Relaxed structures from a DFT study of H on O's site in a stack of monoclinic HfO2(010) between Mo(110) electrodes with 5.6 more O per nm²

They can include metastable forms and reference structures, such as a clean host or a free molecule. Learned potentials proposed many of the starting structures, and made any amorphous part.

A periodic cell (HHf56Mo75O123), relaxed in r2SCAN:
255
Lattice="10.59 0 0 -1.6816 10.0883 0 -0.1836 -0.7258 30.254" pbc="T T T"
Mo 4.962 2.482 0.045
Mo 7.853 5.644 0.008
Mo 7.548 0.491 0.106
Mo 7.62 3.086 0.086
Mo -0.224 3.836 0.118
Mo -0.073 6.459 0.068
Mo 8.097 8.355 0.08
Mo 0.174 9.119 0.113
Mo 6.161 1.385 2.142
Mo 3.738 3.437 2.135
Mo 3.979 6.123 2.12
Mo 4.212 8.788 2.112
Mo 0.757 0.046 2.167
Mo 3.462 0.721 2.161
Mo 8.943 2.094 2.238
Mo 1.008 2.715 2.17
Mo 6.432 4.106 2.238
Mo 9.119 4.776 2.241
Mo 1.28 5.447 2.216
Mo 6.648 6.781 2.211
Mo -1.194 7.42 2.223
Mo 1.513 8.102 2.203
Mo 6.971 9.493 2.153
Mo 7.4 0.409 4.381
Mo 10.1 1.07 4.394
Mo 2.24 1.751 4.379
Mo 4.932 2.418 4.367
Mo 7.65 3.098 4.384
Mo -0.212 3.769 4.43
Mo 2.503 4.459 4.381
Mo 5.18 5.106 4.4
Mo 7.914 5.779 4.429
Mo 0.038 6.448 4.434
Mo 2.76 7.14 4.397
Mo 5.463 7.797 4.387
Mo 8.181 8.473 4.427
Mo 0.292 9.135 4.415
Mo 3.013 9.811 4.364
Mo 6.192 1.386 6.515
Mo 1.054 2.769 6.541
Mo 0.761 0.036 6.647
Mo 3.487 0.747 6.588
Mo 8.906 2.063 6.605
Mo 3.72 3.442 6.638
Mo 6.395 4.091 6.559
Mo 9.162 4.772 6.623
Mo 6.666 6.78 6.621
Mo 1.513 8.14 6.625
Mo 4.237 8.815 6.605
Mo 6.949 9.45 6.619
Mo 1.264 5.466 6.667
Mo 3.957 6.132 6.659
Mo -1.209 7.426 6.685
Mo 3.046 9.846 8.642
Mo 10.194 1.291 8.671
Mo 5.019 2.376 8.717
Mo 7.581 2.947 8.682
Mo 7.854 5.627 8.73
Mo 0.237 9.19 8.736
Mo 7.384 0.383 8.834
Mo 2.238 1.734 8.783
Mo 2.412 4.299 8.826
Mo 5.272 5.102 8.829
Mo 5.443 7.791 8.839
Mo -0.197 3.896 8.86
Mo 0.069 6.538 8.931
Mo 2.693 7.243 8.883
Mo 7.994 8.435 8.909
O 9.315 0.09 9.986
O 3.553 5.444 10.067
O 9.423 5.405 10.206
O -0.962 8.123 10.27
O 2.13 0.243 10.639
O -0.247 2.529 10.55
O 2.397 2.89 10.562
O 6.528 5.275 10.618
O 4.067 7.899 10.56
O 6.802 7.866 10.593
O 5.005 2.787 10.699
O 7.757 2.939 10.689
O 1.36 7.113 10.665
O 7.008 0.363 10.951
Hf 8.796 1.409 11.527
Hf 3.66 1.461 11.487
Hf 8.07 6.443 11.5
Hf 2.927 6.445 11.732
Hf 0.301 8.662 11.888
Hf 0.976 3.423 11.963
Hf 6.341 3.642 11.971
Hf 5.469 8.731 11.974
O 2.076 9.703 12.498
O 2.627 4.681 12.642
O 7.984 4.808 12.734
O 7.197 9.781 12.699
O -1.17 7.341 12.909
O -0.407 2.237 13.056
O 2.262 2.192 13.075
O 4.894 2.284 13.125
O 6.762 7.297 13.131
O 4.12 7.368 13.114
O 7.552 2.297 13.159
O 1.494 7.345 13.188
O 0.086 4.742 13.338
O 5.307 4.811 13.379
O -0.652 9.744 13.405
O 6.298 -0.317 13.578
Hf 3.684 3.691 14.108
Hf 8.973 3.698 14.097
Hf 8.163 8.696 14.069
Hf 2.867 8.767 14.16
Hf 0.151 6.438 14.528
Hf 0.971 1.342 14.554
Hf 6.27 1.435 14.582
Hf 5.468 6.472 14.582
O 9.85 0.332 15.236
O 4.498 0.397 15.24
O 9.024 5.407 15.233
O 3.701 5.4 15.273
O 2.393 2.813 15.611
O 7.72 2.828 15.635
O 6.895 7.865 15.623
O -0.227 2.789 15.66
O 5.046 2.837 15.726
O -1.042 7.835 15.652
O 1.596 7.851 15.664
O 4.238 7.851 15.717
O 1.892 0.371 16.087
O 7.187 0.404 16.116
O 1.03 5.401 16.074
O 6.389 5.401 16.052
Hf 8.941 1.432 16.701
Hf 2.802 6.471 16.736
Hf 8.117 6.47 16.706
Hf 3.644 1.426 16.75
Hf 1.093 3.629 17.073
Hf 0.226 8.707 17.14
Hf 6.367 3.675 17.157
Hf 5.528 8.73 17.152
O 3.653 -0.325 17.825
O 8.956 -0.29 17.825
O 8.146 4.736 17.832
O 2.704 4.744 17.89
O 4.93 2.287 18.223
O -0.344 2.424 18.188
O -1.192 7.335 18.194
O 4.084 7.331 18.215
O 2.28 2.286 18.27
O 7.586 2.292 18.289
O 1.433 7.319 18.3
O 6.748 7.345 18.27
O 5.437 4.745 18.628
H 0.122 4.785 18.636
O 1.009 -0.313 18.659
O 6.304 -0.329 18.676
Hf 3.717 3.695 19.327
Hf 8.969 3.666 19.345
Hf 2.878 8.728 19.319
Hf 8.164 8.742 19.3
Hf 5.46 6.48 19.744
Hf 1.016 1.414 19.757
Hf 6.298 1.412 19.756
Hf 0.168 6.545 19.795
O 4.559 0.369 20.426
O 9.854 0.397 20.394
O 3.749 5.417 20.435
O 9.07 5.428 20.376
O -0.209 2.838 20.837
O 2.444 2.804 20.789
O 7.728 2.819 20.777
O 1.588 7.875 20.801
O 6.894 7.874 20.778
O 5.084 2.814 20.866
O -1.043 7.87 20.868
O 4.241 7.855 20.887
O 1.105 5.392 21.156
O 6.401 5.416 21.198
O 1.911 0.382 21.257
O 7.215 0.379 21.25
Hf 3.658 1.425 21.918
Hf 8.952 1.431 21.916
Hf 2.818 6.48 21.924
Hf 8.103 6.485 21.898
Hf 1.078 3.667 22.336
Hf 6.358 3.696 22.331
Hf 0.242 8.74 22.375
Hf 5.517 8.731 22.357
O 3.648 -0.298 23.049
O 8.953 -0.297 23.015
O 2.798 4.74 22.997
O 8.106 4.745 22.959
O -0.341 2.286 23.361
O 4.932 2.295 23.371
O 7.583 2.303 23.407
O 1.445 7.329 23.419
O 6.741 7.332 23.421
O -1.2 7.364 23.374
O 4.084 7.353 23.419
O 2.293 2.294 23.468
O 6.276 -0.296 23.817
O 5.447 4.745 23.804
O 0.161 4.751 23.773
O 1.04 -0.297 23.863
Hf 3.708 3.686 24.491
Hf 9.016 3.705 24.459
Hf 8.201 8.757 24.489
Hf 2.892 8.766 24.551
Hf 6.282 1.454 24.918
Hf 0.181 6.446 24.916
Hf 5.472 6.458 24.943
Hf 1.049 1.409 25.009
O 3.749 5.373 25.625
O 9.026 5.434 25.564
O 9.964 0.331 25.685
O 4.624 0.369 25.728
O 7.69 2.879 25.877
O 1.608 7.808 25.911
O 6.94 7.874 25.904
O -0.256 2.824 25.976
O 5.086 2.835 26.002
O 2.393 2.884 25.981
O -1.007 7.867 26.071
O 4.264 7.787 26.166
O 7.309 0.337 26.251
O 1.051 5.404 26.415
O 6.417 5.474 26.401
O 2.097 0.371 26.471
Hf 8.881 1.524 27.037
Hf 2.796 6.366 27.13
Hf 8.177 6.513 27.133
Hf 3.687 1.678 27.16
Hf 5.693 8.764 27.384
Hf 6.421 3.751 27.525
Hf 0.314 8.658 27.451
Hf 0.865 3.628 27.602
O 8.088 4.837 28.221
O 7.382 2.183 28.307
O 8.71 -0.087 28.377
O 1.992 7.804 28.427
O -0.47 2.247 28.484
O 2.164 2.35 28.505
O 4.718 3.065 28.494
O 2.136 4.953 28.538
O 6.811 7.385 28.475
O -0.864 7.201 28.611
O 3.944 0.475 28.822
O 4.216 6.066 28.817
O 1.083 -0.267 28.922
O 4.493 8.795 29.024
Mo 9.913 0.378 30.077
Mo 2.097 1.016 30.213
Mo 2.178 3.664 30.24
Mo 5.01 4.457 30.165
Mo 2.477 6.349 30.173
Mo 5.381 7.07 30.177
Mo 2.652 8.995 30.182

A periodic cell (HHf56Mo75O123), relaxed in HSE06:
255
Lattice="10.59 0 0 -1.6816 10.0883 0 -0.1836 -0.7258 30.254" pbc="T T T"
Mo 2.346 4.389 0.002
Mo 7.851 5.656 0.034
Mo 7.575 0.497 0.121
Mo 4.956 2.493 0.078
Mo 7.625 3.089 0.108
Mo -0.202 3.839 0.148
Mo -0.07 6.479 0.097
Mo 8.087 8.341 0.101
Mo 0.157 9.134 0.144
Mo 6.163 1.388 2.147
Mo 3.743 3.441 2.143
Mo 3.988 6.122 2.131
Mo 4.21 8.792 2.118
Mo 0.764 0.052 2.174
Mo 3.464 0.72 2.173
Mo 8.947 2.094 2.248
Mo 1.005 2.715 2.189
Mo 9.125 4.779 2.245
Mo 1.286 5.454 2.23
Mo 6.649 6.78 2.231
Mo -1.187 7.416 2.23
Mo 1.513 8.101 2.216
Mo 6.977 9.495 2.154
Mo 6.445 4.103 2.251
Mo 7.401 0.412 4.387
Mo 10.094 1.073 4.392
Mo 2.243 1.756 4.385
Mo 4.937 2.42 4.368
Mo 7.653 3.106 4.378
Mo -0.208 3.765 4.43
Mo 2.505 4.466 4.381
Mo 5.182 5.104 4.402
Mo 7.921 5.778 4.428
Mo 0.039 6.447 4.431
Mo 2.768 7.148 4.397
Mo 5.47 7.796 4.386
Mo 8.188 8.476 4.432
Mo 0.293 9.133 4.418
Mo 3.017 9.812 4.358
Mo 6.2 1.387 6.5
Mo 1.06 2.763 6.53
Mo 0.764 0.037 6.649
Mo 3.499 0.748 6.582
Mo 8.909 2.066 6.601
Mo 3.728 3.438 6.632
Mo 6.4 4.092 6.551
Mo 9.171 4.777 6.617
Mo 1.276 5.458 6.646
Mo 6.667 6.781 6.608
Mo 1.516 8.139 6.613
Mo 4.236 8.822 6.604
Mo 6.952 9.45 6.612
Mo 3.967 6.128 6.653
Mo -1.203 7.426 6.671
Mo 10.173 1.3 8.649
Mo 3.055 9.849 8.61
Mo 5.031 2.376 8.697
Mo 7.58 2.945 8.668
Mo 7.858 5.625 8.707
Mo 0.251 9.196 8.7
Mo 7.397 0.397 8.812
Mo 2.243 1.745 8.758
Mo -0.204 3.899 8.826
Mo 2.43 4.296 8.793
Mo 5.275 5.097 8.81
Mo 5.463 7.786 8.819
Mo 0.077 6.552 8.914
Mo 2.694 7.24 8.864
Mo 7.985 8.434 8.884
O 9.305 0.08 9.947
O 3.555 5.454 10.025
O 9.425 5.417 10.161
O -0.928 8.125 10.19
O -0.254 2.528 10.518
O 2.388 2.895 10.534
O 4.071 7.897 10.52
O 2.139 0.243 10.604
O 6.534 5.273 10.579
O 1.366 7.107 10.634
O 6.805 7.863 10.565
O 4.997 2.787 10.674
O 7.748 2.942 10.672
O 7.017 0.363 10.921
Hf 8.79 1.41 11.493
Hf 3.647 1.467 11.456
Hf 8.059 6.428 11.475
Hf 2.93 6.445 11.7
Hf 0.968 3.428 11.931
Hf 6.335 3.638 11.946
Hf 0.304 8.666 11.852
Hf 5.472 8.736 11.943
O 2.059 9.71 12.482
O 2.619 4.686 12.617
O 8.872 -0.305 12.676
O 7.972 4.807 12.714
O -1.175 7.352 12.867
O -0.411 2.245 13.031
O 2.252 2.205 13.053
O 4.888 2.292 13.105
O 7.546 2.304 13.141
O 6.757 7.304 13.11
O 4.117 7.373 13.087
O 1.49 7.351 13.163
O 0.074 4.742 13.316
O 5.295 4.814 13.354
O -0.662 9.744 13.376
O 6.285 -0.315 13.549
Hf 8.161 8.699 14.044
Hf 3.68 3.697 14.088
Hf 8.97 3.697 14.08
Hf 2.865 8.767 14.139
Hf 0.967 1.337 14.531
Hf 0.15 6.434 14.509
Hf 6.265 1.432 14.565
Hf 5.464 6.47 14.565
O 9.856 0.327 15.223
O 4.508 0.39 15.234
O 9.028 5.405 15.22
O 3.706 5.399 15.26
O -0.226 2.776 15.646
O 2.395 2.806 15.599
O 7.72 2.82 15.624
O -1.041 7.825 15.635
O 1.595 7.842 15.649
O 6.895 7.856 15.609
O 5.048 2.827 15.715
O 4.239 7.842 15.704
O 6.394 5.399 16.037
O 1.9 0.368 16.066
O 7.196 0.4 16.096
O 1.037 5.396 16.054
Hf 3.643 1.421 16.74
Hf 8.938 1.427 16.691
Hf 2.799 6.467 16.727
Hf 8.114 6.467 16.696
Hf 1.097 3.625 17.057
Hf 6.366 3.677 17.148
Hf 0.225 8.709 17.131
Hf 5.527 8.731 17.143
O 3.642 -0.325 17.824
O 8.945 -0.288 17.824
O 8.137 4.737 17.83
O 2.693 4.744 17.887
O 4.927 2.294 18.219
O -0.346 2.436 18.183
O -1.196 7.342 18.188
O 4.08 7.337 18.21
O 2.278 2.29 18.264
O 7.582 2.299 18.285
O 1.427 7.326 18.297
O 6.743 7.352 18.265
O 0.997 -0.31 18.648
O 5.426 4.746 18.621
H 0.115 4.79 18.631
O 6.293 -0.327 18.666
Hf 3.716 3.697 19.326
Hf 8.966 3.668 19.345
Hf 2.877 8.73 19.319
Hf 8.162 8.744 19.299
Hf 5.458 6.476 19.745
Hf 1.014 1.412 19.758
Hf 6.294 1.409 19.755
Hf 0.165 6.546 19.799
O 4.566 0.365 20.433
O 9.861 0.395 20.403
O 3.752 5.415 20.441
O 9.074 5.426 20.382
O -0.209 2.83 20.842
O 2.442 2.796 20.79
O 7.729 2.811 20.78
O 1.588 7.867 20.806
O 6.895 7.864 20.782
O 5.084 2.806 20.871
O 4.241 7.846 20.892
O -1.043 7.862 20.876
O 1.107 5.393 21.163
O 6.409 5.413 21.2
O 1.918 0.377 21.257
O 7.221 0.376 21.252
Hf 3.654 1.421 21.926
Hf 8.949 1.428 21.927
Hf 2.814 6.476 21.933
Hf 8.1 6.482 21.909
Hf 1.075 3.67 22.346
Hf 6.359 3.696 22.34
Hf 0.241 8.742 22.387
Hf 5.515 8.733 22.366
O 8.945 -0.298 23.031
O 2.789 4.74 23.011
O 8.098 4.746 22.979
O 3.639 -0.297 23.065
O -0.348 2.296 23.377
O 4.929 2.299 23.383
O 7.58 2.308 23.419
O 1.442 7.336 23.437
O 6.737 7.338 23.434
O -1.203 7.37 23.391
O 4.08 7.36 23.431
O 2.287 2.298 23.475
O 6.268 -0.297 23.831
O 5.438 4.745 23.811
O 0.156 4.75 23.792
O 1.033 -0.295 23.877
Hf 3.708 3.682 24.502
Hf 9.016 3.705 24.48
Hf 8.2 8.76 24.508
Hf 2.89 8.767 24.57
Hf 6.281 1.45 24.938
Hf 0.179 6.442 24.942
Hf 1.051 1.404 25.035
Hf 5.469 6.452 24.957
O 3.755 5.367 25.643
O 9.034 5.43 25.595
O 9.968 0.33 25.706
O 4.629 0.365 25.755
O 7.693 2.867 25.895
O 1.611 7.797 25.938
O 6.939 7.872 25.926
O -0.256 2.816 26.017
O 5.085 2.827 26.025
O 2.404 2.861 25.99
O -1.004 7.857 26.106
O 4.267 7.775 26.187
O 7.308 0.337 26.278
O 1.052 5.401 26.449
O 6.423 5.472 26.414
O 2.102 0.359 26.5
Hf 8.877 1.518 27.068
Hf 3.68 1.682 27.187
Hf 2.799 6.352 27.155
Hf 8.165 6.513 27.158
Hf 5.685 8.762 27.413
Hf 0.322 8.647 27.49
Hf 6.416 3.753 27.555
Hf 0.845 3.637 27.655
O 7.4 2.207 28.336
O 8.062 4.85 28.257
O 8.689 -0.089 28.409
O -0.465 2.205 28.538
O 2.158 2.36 28.528
O 4.722 3.054 28.524
O 6.804 7.391 28.501
O 2.02 7.791 28.457
O 2.152 4.944 28.565
O -0.865 7.214 28.659
O 3.906 0.487 28.887
O 4.22 6.054 28.869
O 1.102 -0.267 28.957
O 4.502 8.792 29.072
Mo 9.916 0.399 30.081
Mo 2.128 1.02 30.216
Mo 5.011 4.472 30.192
Mo 2.472 6.357 30.18
Mo 5.394 7.07 30.201
Mo 2.651 8.993 30.209
